Relaxed point defects in Zr6Sc2N7 (Fm-3m)

Each is one defect in a periodic cell, named by the atoms that it adds and removes. Nearby atoms may have rearranged, and its site needn't be the most stable one. Unless it was free, the lattice is the bulk crystal's, which may come from another functional.

One interstitial H atom (HN28Sc8Zr24), relaxed in r2SCAN with the lattice free:
61
Lattice="0 9.1313 0 -9.1313 0 0 0 0 9.1313" pbc="T T T"
Zr -9.124 2.327 0
N -6.858 2.26 0
Zr -4.558 2.269 0
N -2.259 2.26 0
N -9.124 4.56 0
Zr -6.849 4.56 0
H -4.558 4.56 0
Zr -2.268 4.56 0
Zr -9.124 6.792 0
N -6.858 6.86 0
Zr -4.558 6.85 0
N -2.259 6.86 0
Zr -6.791 9.125 0
N -4.558 9.125 0
Zr -2.326 9.125 0
Zr -9.124 4.56 2.233
Zr -4.558 9.125 2.233
N -9.124 2.276 2.284
Sc -6.84 2.278 2.281
N -4.558 2.26 2.3
Sc -2.277 2.278 2.281
N -6.858 4.56 2.3
Zr -4.558 4.56 2.29
N -2.259 4.56 2.3
N -9.124 6.843 2.284
Sc -6.84 6.841 2.281
Sc -2.277 6.841 2.281
N -4.558 6.86 2.3
Zr -9.124 9.125 2.337
N -6.842 9.125 2.284
N -2.275 9.125 2.284
Zr -9.124 2.222 4.566
N -6.842 2.276 4.566
Zr -4.558 2.327 4.566
N -2.275 2.276 4.566
Zr -6.791 4.56 4.566
N -4.558 4.56 4.566
Zr -2.326 4.56 4.566
N -6.842 6.843 4.566
Zr -4.558 6.792 4.566
N -2.275 6.843 4.566
Zr -9.124 6.897 4.566
N -9.124 9.125 4.566
Zr -6.896 9.125 4.566
Zr -2.221 9.125 4.566
N -9.124 2.276 6.848
N -4.558 2.26 6.831
N -6.858 4.56 6.831
Zr -4.558 4.56 6.841
N -2.259 4.56 6.831
N -9.124 6.843 6.848
N -4.558 6.86 6.831
Zr -9.124 9.125 6.794
N -6.842 9.125 6.848
N -2.275 9.125 6.848
Sc -6.84 2.278 6.85
Sc -2.277 2.278 6.85
Zr -9.124 4.56 6.899
Sc -6.84 6.841 6.85
Sc -2.277 6.841 6.85
Zr -4.558 9.125 6.899
